Relaxed point defects in SnMgGa3P5 (C2221)

Each is one defect in a periodic cell, named by the atoms that it adds and removes. Nearby atoms may have rearranged, and its site needn't be the most stable one. Unless it was free, the lattice is the bulk crystal's, which may come from another functional.

One P vacancy (Ga24Mg8P39Sn8, charge +3), relaxed in r2SCAN:
79
Lattice="0 11.2089 0 0 5.6045 -11.1559 -14.0826 2.8022 5.5779" pbc="T T T"
P -3.053 9.799 -9.775
P -0.027 12.646 -9.754
P -3.048 15.368 -9.76
P -0.041 7.043 -9.746
Sn -1.536 5.594 -8.358
Ga -4.352 8.397 -8.398
Sn -1.521 11.203 -8.36
Ga -4.377 13.997 -8.362
P -8.403 6.924 -7.061
P -8.337 12.657 -7.051
P -3.047 7.038 -6.966
P -5.697 9.823 -6.966
P -3.047 12.63 -6.962
P -5.694 15.394 -6.951
Ga -6.784 8.085 -5.906
Ga -9.986 11.546 -5.902
Ga -4.322 5.581 -5.592
Mg -1.495 8.406 -5.594
Ga -4.309 11.189 -5.563
Sn -12.623 14.046 -5.585
Ga -7.064 14.04 -5.577
Mg -1.497 14 -5.584
Ga -9.685 16.771 -5.581
Sn -12.623 8.438 -5.545
P -3.029 4.174 -4.192
P -11.026 6.988 -4.22
P -5.695 7.001 -4.184
P -0.008 7.048 -4.159
P -3.021 9.776 -4.188
P -11.062 12.61 -4.168
P -5.688 12.63 -4.236
P -8.368 15.423 -4.167
Ga -7.015 5.569 -2.796
Sn -1.515 5.607 -2.783
Ga -4.344 8.418 -2.808
Mg -12.586 11.186 -2.802
Sn -1.5 11.218 -2.789
Ga -9.72 14.047 -2.798
Ga -4.352 14.037 -2.779
Mg -12.578 16.802 -2.797
Ga -10.032 8.066 -2.453
Ga -6.723 11.513 -2.494
P -5.702 4.196 -1.376
P 0 4.174 -1.399
P -8.34 6.94 -1.369
P -14.079 6.986 -1.405
P -3.051 7.034 -1.398
P -11.061 9.831 -1.37
P -5.694 9.77 -1.366
P -14.069 12.588 -1.41
P -8.406 12.63 -1.388
P -3.045 12.633 -1.399
P -11.037 15.439 -1.402
Ga -7.048 2.828 0.019
Mg -1.531 2.815 -0.009
Ga -9.718 5.566 0.033
Ga -4.358 5.618 -0.005
Sn -12.619 8.391 0.05
Ga -7.074 8.405 0.026
Mg -1.518 8.416 -0.016
Ga -9.69 11.195 0.023
Ga -4.319 11.218 0.025
Sn -12.574 14.01 -0.012
P -8.37 4.212 1.425
P -11.038 6.975 1.403
P -5.704 7.02 1.37
P -8.372 9.814 1.399
P -11.042 12.579 1.379
P -5.706 12.619 1.367
P -14.067 15.433 1.394
Ga -9.715 2.788 2.738
Ga -6.98 11.158 2.748
Mg -12.564 5.591 2.794
Ga -7.015 5.605 2.753
Ga -9.752 8.445 2.755
Mg -12.561 11.223 2.798
P -11.004 4.184 4.206
P -11.045 9.835 4.188
P -14.071 12.602 4.187

One P vacancy (Ga24Mg8P39Sn8, charge -3), relaxed in r2SCAN:
79
Lattice="0 11.2089 0 0 5.6045 -11.1559 -14.0826 2.8022 5.5779" pbc="T T T"
P -3.03 9.765 -9.764
P -3.037 15.403 -9.775
Sn -1.458 5.577 -8.354
Ga -4.374 8.393 -8.365
Ga -7.029 11.226 -8.371
Ga -4.377 14.012 -8.38
Sn -1.438 11.114 -8.323
P -8.396 7.001 -7.019
P -3.016 7.034 -6.966
P -5.711 9.796 -6.969
P -8.392 12.631 -7.023
P -3.035 12.596 -6.99
P -5.717 15.417 -6.983
P -0.048 4.123 -6.946
Ga -4.358 5.616 -5.585
Sn -12.547 8.448 -5.554
Ga -7.089 8.419 -5.587
Ga -9.672 11.236 -5.559
Ga -4.363 11.207 -5.585
Ga -7.069 14.029 -5.594
Mg -1.556 13.998 -5.57
Ga -9.741 16.788 -5.631
Mg -1.437 8.393 -5.547
Sn -12.539 13.891 -5.521
P -3.065 4.183 -4.164
P -11.038 6.949 -4.248
P -5.713 7.032 -4.219
P -8.374 9.815 -4.181
P -3.036 9.782 -4.198
P -5.704 12.632 -4.211
P -0.016 12.619 -4.201
P -14.069 15.366 -4.185
P -8.388 15.438 -4.188
P -0.024 6.953 -4.139
P -11.033 12.466 -4.054
P -13.888 9.891 -3.97
Ga -7.064 5.655 -2.793
Ga -4.386 8.413 -2.789
Ga -7.046 11.227 -2.807
Sn -1.518 11.216 -2.781
Ga -9.709 14.007 -2.785
Ga -4.397 14.034 -2.767
Mg -12.586 16.831 -2.811
Sn -1.526 5.611 -2.744
Ga -10.027 8.629 -2.71
Mg -11.964 10.742 -2.297
P -8.458 7.067 -1.483
P -0.018 4.121 -1.374
P -5.723 4.236 -1.369
P -3.063 7.046 -1.359
P -5.722 9.809 -1.387
P -0.003 9.82 -1.367
P -13.912 12.444 -1.438
P -8.357 12.632 -1.406
P -3.023 12.658 -1.357
P -11.046 15.44 -1.409
Sn -12.496 8.667 -0.306
Ga -10.013 11.184 -0.271
Ga -7.08 2.831 -0.011
Ga -4.364 5.622 0.02
Ga -9.714 5.652 -0.032
Ga -7.145 8.427 -0.028
Mg -1.489 8.393 0.021
Ga -4.368 11.212 -0.008
Sn -12.546 13.976 0.017
Mg -1.417 2.724 0.122
P -11.098 7.081 1.239
P -8.494 9.881 1.304
P -8.394 4.252 1.408
P -5.737 7.043 1.361
P -5.718 12.635 1.359
P -11.024 12.62 1.456
Mg -12.561 5.684 2.687
Ga -9.759 8.401 2.694
Ga -7.088 11.205 2.713
Ga -9.768 2.857 2.808
Mg -12.596 11.189 2.786
P -11.058 4.321 4.178
P -11.066 9.749 4.177

One P vacancy (Ga24Mg8P39Sn8, charge +1), relaxed in r2SCAN:
79
Lattice="0 11.2089 0 0 5.6045 -11.1559 -14.0826 2.8022 5.5779" pbc="T T T"
P -3.052 9.738 -9.757
P -0.001 12.605 -9.757
P -3.015 15.457 -9.757
Sn -1.486 5.868 -8.513
Ga -7.012 11.23 -8.375
Sn -1.53 11.176 -8.376
Ga -4.349 14.029 -8.367
Ga -4.427 8.416 -8.347
P -0.031 4.367 -7.082
P -0.007 9.662 -7.056
P -8.381 6.991 -6.991
P -8.363 12.626 -7.001
P -3.033 12.628 -6.976
P -5.7 15.404 -6.956
P -3.077 7.088 -6.946
P -5.731 9.818 -6.944
Mg -1.493 14.084 -5.68
Ga -4.346 5.593 -5.577
Ga -7.068 8.406 -5.571
Ga -9.659 11.221 -5.597
Ga -4.361 11.217 -5.579
Sn -12.557 13.985 -5.57
Ga -7.059 14.027 -5.579
Ga -9.713 16.812 -5.593
Mg -1.501 8.37 -5.52
Sn -12.522 8.54 -5.519
P -3.027 4.158 -4.188
P -11.057 7.005 -4.157
P -5.705 7.011 -4.207
P -8.372 9.818 -4.16
P -3.047 9.788 -4.185
P -11.046 12.538 -4.191
P -5.703 12.627 -4.193
P -8.396 15.426 -4.157
P -0.004 6.998 -4.062
Mg -12.604 11.057 -2.928
Ga -7.024 5.604 -2.79
Ga -9.71 8.397 -2.78
Ga -4.38 8.399 -2.787
Ga -7.014 11.205 -2.786
Sn -1.52 11.255 -2.836
Ga -9.738 13.992 -2.786
Ga -4.376 14.022 -2.781
Mg -12.608 16.836 -2.772
Sn -1.524 5.523 -2.707
P -5.707 4.195 -1.378
P -8.375 6.982 -1.406
P -3.03 7.032 -1.376
P -11.061 9.818 -1.416
P -5.704 9.793 -1.376
P -8.377 12.598 -1.417
P -3.02 12.643 -1.372
P -11.055 15.429 -1.422
P 0 4.052 -1.29
P -0.006 9.935 -1.303
Sn -12.56 13.937 -0.075
Ga -9.712 5.585 -0.004
Ga -4.347 5.593 -0.012
Sn -12.576 8.434 0.033
Ga -7.057 8.398 -0.004
Mg -1.508 8.431 0.021
Ga -9.71 11.207 -0.022
Ga -4.365 11.208 -0.006
Ga -7.072 14.014 -0.002
Mg -1.474 2.621 0.18
P -14.077 15.419 1.272
P -8.38 4.22 1.417
P -11.051 6.97 1.388
P -5.678 7.023 1.371
P -8.384 9.809 1.399
P -11.057 12.559 1.392
P -5.725 12.624 1.37
Mg -12.588 5.565 2.746
Ga -9.72 2.774 2.766
Ga -9.735 8.407 2.777
Ga -7.023 11.199 2.779
Mg -12.591 11.269 2.875
P -11.001 4.266 4.154
P -11.052 9.827 4.186

One P vacancy (Ga24Mg8P39Sn8, charge -1), loosely relaxed in r2SCAN:
79
Lattice="0 11.2089 0 0 5.6045 -11.1559 -14.0826 2.8022 5.5779" pbc="T T T"
P -3.054 9.727 -9.75
P -3.043 15.425 -9.725
Sn -1.581 6.008 -8.6
Ga -7.026 11.225 -8.368
Sn -1.521 11.162 -8.375
Ga -4.366 14.017 -8.367
Ga -7.013 16.793 -8.375
Ga -4.424 8.408 -8.309
P -0.068 4.442 -7.155
P -8.369 6.974 -7.011
P -8.372 12.636 -7.011
P -3.025 12.622 -6.971
P -3.128 7.055 -6.889
P -5.737 9.822 -6.932
P -5.703 15.39 -6.942
Mg -1.464 14.127 -5.725
Ga -7.08 8.398 -5.571
Ga -9.678 11.211 -5.639
Ga -4.336 11.202 -5.561
Sn -12.561 13.971 -5.575
Ga -7.057 14.013 -5.574
Ga -9.707 16.816 -5.577
Ga -4.369 5.593 -5.547
Mg -1.498 8.35 -5.538
Sn -12.494 8.803 -5.343
P -0.007 12.611 -4.33
P -3.016 4.153 -4.181
P -11.038 7.011 -4.222
P -5.722 7.005 -4.184
P -8.384 9.819 -4.169
P -3.013 9.778 -4.16
P -11.04 12.533 -4.194
P -5.694 12.613 -4.191
P -14.08 15.408 -4.182
P -8.386 15.411 -4.164
Mg -12.633 10.928 -3.087
Ga -7.031 5.593 -2.78
Ga -9.731 8.376 -2.794
Ga -4.366 8.383 -2.778
Ga -7.019 11.194 -2.791
Sn -1.483 11.246 -2.785
Ga -9.744 13.993 -2.8
Ga -4.36 14.008 -2.771
Mg -12.61 16.905 -2.809
Sn -1.504 5.518 -2.694
P -14.062 12.406 -1.54
P -5.695 4.194 -1.378
P -8.389 6.974 -1.407
P -11.069 9.84 -1.441
P -5.71 9.779 -1.378
P -8.375 12.603 -1.418
P -3.016 12.642 -1.359
P -11.079 15.438 -1.442
P -0.026 4.008 -1.257
P -3.003 7.037 -1.349
Sn -12.573 13.914 -0.101
Ga -9.726 5.578 -0.005
Ga -4.334 5.588 0.009
Sn -12.597 8.444 -0.008
Ga -7.063 8.378 -0.003
Mg -1.47 8.499 0.026
Ga -9.713 11.199 -0.032
Ga -4.354 11.176 0
Ga -7.052 14.01 -0.004
Mg -1.455 2.528 0.288
P -8.363 4.213 1.398
P -11.08 6.974 1.373
P -5.689 7.006 1.376
P -8.384 9.804 1.391
P -11.06 12.547 1.381
P -5.709 12.612 1.374
P -14.068 9.814 1.533
Ga -9.708 2.78 2.75
Mg -12.588 5.541 2.754
Ga -9.76 8.412 2.766
Mg -12.617 11.332 2.934
P -10.959 4.233 4.097
P -11.058 9.832 4.182
P -14.017 12.849 4.366

One P vacancy (Ga24Mg8P39Sn8, charge -2, atomic moments summing to 0.5 μB), loosely relaxed in r2SCAN:
79
Lattice="0 11.2089 0 0 5.6045 -11.1559 -14.0826 2.8022 5.5779" pbc="T T T"
P -3.033 9.762 -9.768
P -3.038 15.398 -9.778
Sn -1.473 5.579 -8.356
Ga -4.378 8.398 -8.368
Ga -4.371 14.005 -8.378
Sn -1.444 11.118 -8.339
P -8.404 6.995 -7.022
P -3.028 7.033 -6.97
P -5.713 9.798 -6.97
P -8.403 12.629 -7.027
P -3.025 12.593 -6.989
P -5.715 15.41 -6.98
P -0.056 4.14 -6.93
Ga -4.359 5.613 -5.584
Ga -7.081 8.406 -5.606
Mg -1.467 8.404 -5.553
Sn -12.555 8.46 -5.554
Ga -9.693 11.23 -5.586
Ga -4.362 11.21 -5.589
Ga -7.08 14.029 -5.599
Mg -1.551 13.989 -5.559
Ga -9.738 16.823 -5.587
Sn -12.552 13.903 -5.514
P -3.067 4.179 -4.166
P -11.03 7.022 -4.182
P -5.718 7.026 -4.221
P -8.347 9.84 -4.214
P -3.048 9.787 -4.195
P -5.699 12.642 -4.223
P -0.007 12.608 -4.198
P -14.065 15.385 -4.173
P -8.39 15.441 -4.182
P -0.075 6.996 -4.091
P -11.048 12.454 -4.062
P -13.907 9.892 -3.98
Ga -7.058 5.646 -2.794
Ga -4.387 8.407 -2.791
Ga -7.015 11.23 -2.826
Sn -1.518 11.208 -2.781
Ga -9.721 14.004 -2.8
Ga -4.395 14.03 -2.771
Mg -12.585 16.853 -2.787
Sn -1.542 5.591 -2.732
Ga -9.863 8.666 -2.72
Mg -12.03 10.74 -2.316
P -8.441 7.068 -1.467
P -0.014 4.122 -1.372
P -5.729 4.226 -1.369
P -3.07 7.035 -1.36
P -5.715 9.811 -1.391
P -13.935 12.441 -1.446
P -8.339 12.634 -1.44
P -3.025 12.654 -1.363
P -11.049 15.435 -1.41
Ga -9.835 11.142 -0.265
Sn -12.608 8.693 -0.231
Ga -7.086 2.835 -0.002
Ga -4.369 5.611 0.02
Ga -9.739 5.667 -0.028
Ga -7.105 8.413 -0.026
Mg -1.493 8.387 0.014
Ga -4.366 11.215 -0.006
Sn -12.565 13.971 -0.005
Mg -1.427 2.728 0.111
P -11.12 7.109 1.248
P -8.449 9.851 1.322
P -8.41 4.254 1.4
P -5.728 7.031 1.368
P -11.034 12.542 1.372
P -5.724 12.636 1.361
Mg -12.56 5.68 2.689
Ga -9.771 8.413 2.713
Ga -7.068 11.206 2.732
Ga -9.767 2.811 2.758
Ga -7.034 5.618 2.787
Mg -12.592 11.188 2.803
P -11.056 4.282 4.143
P -11.066 9.776 4.212
P -14.078 12.622 4.218

One Mg vacancy (Ga24Mg7P40Sn8, charge -2), relaxed in r2SCAN:
79
Lattice="0 11.2089 0 0 5.6045 -11.1559 -14.0826 2.8022 5.5779" pbc="T T T"
P -0.002 7.047 -9.75
P -3.039 9.771 -9.754
P -0.01 12.589 -9.715
P -3.024 15.414 -9.74
Ga -7.002 11.2 -8.355
Ga -4.352 14.01 -8.356
Ga -7.001 16.804 -8.372
Sn -1.561 5.698 -8.286
Ga -4.324 8.357 -8.317
Sn -1.468 11.099 -8.277
P 0 4.219 -6.972
P -8.367 6.996 -6.995
P -5.686 9.795 -6.953
P -8.374 12.6 -6.983
P -3.03 12.605 -6.965
P -5.682 15.413 -6.949
P -2.91 7.21 -6.816
P -0.191 9.602 -6.735
Ga -4.288 5.676 -5.625
Sn -12.596 8.407 -5.578
Ga -7.043 8.412 -5.576
Ga -9.713 11.208 -5.56
Sn -12.578 14.012 -5.577
Ga -7.044 14.017 -5.575
Mg -1.501 14.012 -5.576
Ga -9.711 16.817 -5.59
Ga -4.288 11.143 -5.531
P -0.172 7.202 -4.415
P -2.915 9.613 -4.337
P -3.03 4.215 -4.193
P -11.046 6.984 -4.181
P -5.685 7.024 -4.202
P -8.369 9.821 -4.158
P -11.072 12.573 -4.156
P -5.681 12.615 -4.209
P -8.378 15.426 -4.166
Sn -1.463 5.715 -2.877
Sn -1.562 11.12 -2.87
Ga -7.002 5.616 -2.8
Ga -9.735 8.418 -2.777
Ga -4.327 8.467 -2.84
Ga -7 11.221 -2.784
Ga -9.737 14.017 -2.787
Ga -4.352 14.021 -2.802
Mg -12.585 16.819 -2.773
Mg -12.664 11.27 -2.692
P -5.691 4.199 -1.38
P -0.011 4.223 -1.437
P -8.374 6.994 -1.411
P -3.037 7.051 -1.409
P -11.06 9.837 -1.397
P -5.693 9.801 -1.382
P -0.008 9.768 -1.404
P -8.376 12.605 -1.409
P -3.024 12.615 -1.417
P -11.054 15.425 -1.389
Sn -12.634 13.933 -0.065
Ga -7.045 2.806 0.003
Mg -1.506 2.813 -0.03
Ga -9.717 5.602 0.003
Ga -4.318 5.608 -0.003
Ga -7.049 8.411 0.002
Mg -1.507 8.396 0.035
Ga -9.719 11.21 0.003
Ga -4.341 11.212 -0.001
Sn -12.626 8.477 0.064
P -8.375 4.214 1.415
P -11.051 6.992 1.395
P -5.692 7.016 1.378
P -8.382 9.815 1.415
P -11.064 12.582 1.399
P -5.691 12.622 1.382
P -14.079 15.396 1.393
Mg -12.661 11.148 2.704
Ga -9.737 2.79 2.783
Mg -12.585 5.598 2.778
Ga -9.736 8.402 2.798
P -11.045 4.226 4.183
P -11.068 9.848 4.163

One Mg vacancy (Ga24Mg7P40Sn8, charge -1, atomic moments summing to 0.5 μB), relaxed in r2SCAN:
79
Lattice="0 11.2089 0 0 5.6045 -11.1559 -14.0826 2.8022 5.5779" pbc="T T T"
P -3.033 9.766 -9.761
P -0.004 12.592 -9.719
P -3.014 15.447 -9.704
Ga -7.025 11.219 -8.364
Ga -4.358 14.018 -8.359
Ga -6.997 16.811 -8.372
Sn -1.513 5.718 -8.26
Ga -4.345 8.4 -8.319
Sn -1.46 11.108 -8.288
P -8.37 6.995 -6.998
P -5.716 9.806 -6.963
P -8.382 12.609 -6.981
P -3.025 12.616 -6.984
P -5.682 15.416 -6.949
P -2.977 7.186 -6.795
P -0.214 9.617 -6.712
Ga -4.319 5.642 -5.568
Sn -12.585 8.407 -5.576
Ga -7.059 8.411 -5.576
Ga -9.713 11.211 -5.554
Ga -4.322 11.179 -5.585
Sn -12.569 14.011 -5.577
Ga -7.048 14.018 -5.576
Mg -1.502 14.011 -5.576
Ga -9.711 16.814 -5.595
P -0.192 7.193 -4.437
P -2.979 9.639 -4.36
P -3.024 4.202 -4.173
P -11.041 6.984 -4.181
P -5.713 7.014 -4.193
P -8.371 9.822 -4.156
P -14.077 9.864 -4.173
P -5.687 12.614 -4.208
P -8.385 15.417 -4.168
P -11.073 12.571 -4.148
Sn -1.455 5.708 -2.868
Sn -1.508 11.1 -2.895
Ga -7.022 5.601 -2.791
Ga -9.734 8.419 -2.776
Ga -4.339 8.416 -2.837
Ga -6.997 11.213 -2.782
Ga -9.733 14.011 -2.784
Ga -4.359 14.012 -2.8
Mg -12.579 16.822 -2.776
Mg -12.664 11.278 -2.674
P -3.012 12.579 -1.459
P -5.692 4.194 -1.378
P -0.007 4.22 -1.435
P -14.071 7.023 -1.377
P -8.376 6.995 -1.411
P -3.028 7.047 -1.397
P -11.057 9.84 -1.394
P -5.675 9.798 -1.386
P -8.367 12.6 -1.408
P -11.045 15.431 -1.395
Sn -12.608 13.935 -0.078
Ga -7.047 2.807 0.007
Mg -1.509 2.797 -0.049
Ga -9.712 5.604 0.004
Ga -4.324 5.606 -0.001
Ga -7.048 8.409 -0.003
Ga -9.71 11.209 0.003
Ga -4.319 11.21 -0.003
Mg -1.509 8.412 0.054
Sn -12.605 8.476 0.075
P -8.377 4.215 1.414
P -11.043 6.989 1.403
P -5.691 7.02 1.375
P -8.369 9.82 1.412
P -11.059 12.578 1.396
P -5.676 12.618 1.379
P -14.063 15.395 1.375
Mg -12.66 11.142 2.686
Ga -9.737 2.791 2.783
Mg -12.577 5.597 2.782
Ga -9.731 8.412 2.795
P -11.041 4.226 4.186
P -11.071 9.851 4.155
P -14.081 12.555 4.176

One Ga vacancy (Ga23Mg8P40Sn8, charge -3), relaxed in r2SCAN:
79
Lattice="0 11.2089 0 0 5.6045 -11.1559 -14.0826 2.8022 5.5779" pbc="T T T"
P -0.043 7.009 -9.75
P -3.054 9.768 -9.764
P -0.011 12.641 -9.779
P -3.157 15.464 -9.815
Sn -1.599 5.511 -8.408
Ga -4.46 8.375 -8.4
Ga -6.992 11.215 -8.376
Sn -1.538 11.211 -8.378
Ga -4.299 14.032 -8.4
P -8.367 6.986 -6.994
P -3.041 7.047 -6.99
P 0.001 9.781 -6.99
P -8.363 12.609 -6.997
P -5.702 15.393 -6.984
P -5.699 9.815 -6.935
P -3.045 12.615 -6.939
Ga -4.358 5.611 -5.623
Sn -12.608 8.406 -5.581
Ga -7.061 8.41 -5.58
Mg -1.523 8.405 -5.579
Ga -9.69 11.203 -5.589
Sn -12.573 14.01 -5.584
Ga -7.03 14.016 -5.579
Mg -1.495 14.01 -5.577
Ga -9.69 16.822 -5.571
Ga -4.357 11.201 -5.534
P -3.05 4.195 -4.22
P -11.055 6.985 -4.182
P -5.702 6.999 -4.227
P -8.369 9.83 -4.166
P -3.043 9.762 -4.173
P -11.036 12.578 -4.184
P -5.704 12.631 -4.179
P -8.367 15.416 -4.163
Ga -6.995 5.598 -2.785
Sn -1.54 5.599 -2.782
Ga -9.709 8.402 -2.796
Ga -4.461 8.439 -2.763
Mg -12.583 11.182 -2.807
Sn -1.604 11.295 -2.75
Ga -9.693 13.987 -2.778
Ga -4.302 13.987 -2.759
Mg -12.579 16.808 -2.781
Ga -6.935 11.138 -2.732
P -5.701 4.179 -1.377
P -0.02 4.167 -1.381
P -14.067 7.002 -1.387
P -8.379 6.981 -1.416
P -3.053 7.045 -1.399
P -11.024 9.838 -1.397
P -0.045 9.802 -1.411
P -8.325 12.597 -1.409
P -11.027 15.425 -1.409
P -5.599 9.85 -1.308
P -3.166 12.547 -1.342
Mg -1.6 2.724 -0.06
Ga -6.997 8.447 -0.085
Ga -9.7 5.606 -0.001
Ga -4.36 5.605 -0.003
Sn -12.56 8.411 0.004
Ga -9.653 11.212 -0.003
Sn -12.563 14.007 -0.009
Ga -7 2.771 0.08
Mg -1.594 8.475 0.058
P -5.6 12.576 1.295
P -8.381 4.232 1.412
P -11.028 6.996 1.408
P -5.7 7.031 1.368
P -14.079 9.831 1.409
P -8.325 9.828 1.402
P -11.025 12.583 1.394
P -14.068 15.411 1.388
Ga -6.931 11.284 2.727
Ga -9.709 2.81 2.797
Mg -12.581 5.61 2.779
Ga -9.689 8.435 2.774
Mg -12.582 11.235 2.803
P -11.055 4.227 4.177
P -11.033 9.841 4.177

One Ga vacancy (Ga23Mg8P40Sn8, charge -2, atomic moments summing to 0.5 μB), loosely relaxed in r2SCAN:
79
Lattice="0 11.2089 0 0 5.6045 -11.1559 -14.0826 2.8022 5.5779" pbc="T T T"
P -0.034 7.011 -9.754
P -3.04 9.77 -9.779
P -0.036 12.665 -9.787
P -3.209 15.548 -9.795
Sn -1.564 5.518 -8.392
Ga -4.379 8.382 -8.371
Ga -6.986 11.216 -8.384
Sn -1.527 11.213 -8.381
Ga -4.305 14.043 -8.394
Ga -6.983 16.817 -8.384
P -8.368 6.988 -6.988
P -3.013 7.039 -6.966
P -5.696 9.802 -6.952
P -8.363 12.599 -6.999
P -3.043 12.621 -6.951
P -5.701 15.384 -6.961
Ga -4.357 5.616 -5.61
Sn -12.6 8.405 -5.585
Ga -7.054 8.408 -5.578
Mg -1.497 8.413 -5.567
Ga -9.701 11.206 -5.593
Sn -12.588 14.021 -5.582
Ga -7.036 14 -5.575
Mg -1.498 14.012 -5.575
Ga -9.694 16.807 -5.57
Ga -4.348 11.199 -5.548
P -3.044 4.204 -4.216
P -11.048 6.983 -4.189
P -5.699 7.008 -4.214
P -8.378 9.825 -4.181
P -3.036 9.77 -4.173
P -11.042 12.589 -4.188
P -5.7 12.621 -4.189
P -8.363 15.41 -4.166
Ga -6.997 5.597 -2.789
Sn -1.533 5.609 -2.774
Ga -9.709 8.398 -2.798
Ga -4.446 8.457 -2.759
Ga -6.954 11.141 -2.76
Mg -12.576 11.186 -2.808
Sn -1.588 11.302 -2.754
Ga -9.703 13.994 -2.784
Ga -4.288 13.981 -2.773
Mg -12.573 16.802 -2.791
P -5.684 4.178 -1.396
P -0.022 4.17 -1.38
P -14.057 6.988 -1.385
P -8.374 6.979 -1.421
P -3.059 7.057 -1.39
P -11.023 9.833 -1.401
P -0.05 9.804 -1.407
P -14.075 12.589 -1.416
P -8.341 12.583 -1.428
P -11.024 15.428 -1.408
P -5.633 9.865 -1.317
P -3.18 12.529 -1.348
Mg -1.596 2.71 -0.069
Ga -7.011 8.444 -0.076
Ga -9.68 5.593 -0.007
Ga -4.363 5.607 -0.004
Sn -12.548 8.4 0.005
Ga -9.665 11.21 -0.003
Sn -12.561 14.013 -0.009
Ga -7.009 13.975 0.006
Mg -1.627 8.52 0.057
P -8.355 4.206 1.411
P -11.016 6.975 1.403
P -5.696 7.04 1.367
P -14.066 9.822 1.41
P -8.349 9.809 1.4
P -11.029 12.582 1.393
P -5.671 12.599 1.394
P -14.066 15.421 1.387
Ga -9.71 2.802 2.793
Mg -12.578 5.613 2.783
Ga -9.702 8.417 2.781
Mg -12.582 11.233 2.807
P -11.05 4.223 4.171
P -11.036 9.835 4.177

One Sn vacancy (Ga24Mg8P40Sn7, charge -4), relaxed in r2SCAN:
79
Lattice="0 11.2089 0 0 5.6045 -11.1559 -14.0826 2.8022 5.5779" pbc="T T T"
P -3.026 9.768 -9.789
P -3.004 15.4 -9.749
Sn -1.424 5.739 -8.439
Ga -4.369 8.41 -8.358
Sn -1.481 11.199 -8.388
Ga -4.354 14.035 -8.381
Ga -7.038 16.831 -8.354
P -0.018 4.204 -6.981
P -8.404 6.985 -6.991
P -3.054 7.024 -6.952
P -5.736 9.798 -6.971
P -8.372 12.614 -6.985
P -3.034 12.626 -6.98
P -5.701 15.405 -6.952
Ga -9.767 11.132 -5.688
Ga -4.363 5.618 -5.569
Ga -7.11 8.402 -5.578
Mg -1.494 8.403 -5.578
Ga -4.363 11.192 -5.595
Sn -12.555 14.008 -5.581
Ga -7.056 14.006 -5.577
Mg -1.49 14.011 -5.582
Ga -9.758 16.872 -5.462
P -11.125 7.127 -4.356
P -13.96 9.579 -4.366
P -3.033 4.185 -4.184
P -5.733 7.012 -4.188
P -8.406 9.818 -4.164
P -3.058 9.786 -4.214
P -11.038 12.553 -4.19
P -5.696 12.611 -4.206
P -0.015 12.607 -4.185
P -8.369 15.394 -4.165
P -14.076 15.465 -4.196
Ga -9.801 8.293 -2.88
Mg -12.651 11.064 -2.93
Mg -12.501 16.957 -2.888
Ga -7.048 5.592 -2.775
Sn -1.481 5.614 -2.776
Ga -4.369 8.404 -2.803
Ga -7.035 11.182 -2.806
Ga -9.753 14.001 -2.797
Ga -4.354 13.99 -2.779
Sn -1.432 11.077 -2.731
P -0.001 4.149 -1.388
P -5.701 4.184 -1.385
P -8.384 7.001 -1.398
P -3.027 7.043 -1.375
P -11.036 9.822 -1.433
P -5.699 9.797 -1.373
P -14.042 12.557 -1.435
P -8.385 12.588 -1.414
P -3.008 12.622 -1.413
P -11.07 15.46 -1.428
Mg -1.422 8.521 -0.096
Ga -9.718 5.599 0.001
Ga -4.346 5.601 -0.004
Sn -12.558 8.403 -0.01
Ga -7.068 8.402 0.002
Ga -9.746 11.203 0.001
Ga -4.308 11.205 -0.004
Sn -12.559 14.007 0.003
Ga -7.071 14.009 0.002
Mg -1.421 2.682 0.091
P -8.388 4.2 1.402
P -11.073 6.951 1.426
P -5.695 7.019 1.383
P -8.389 9.817 1.415
P -14.033 9.856 1.43
P -11.039 12.589 1.429
P -5.697 12.614 1.371
Ga -7.051 5.613 2.773
Ga -9.754 8.402 2.804
Ga -9.809 2.905 2.886
Mg -12.507 5.458 2.887
Mg -12.651 11.35 2.933
P -11.034 9.86 4.19
P -11.141 4.071 4.356
P -13.973 12.838 4.352
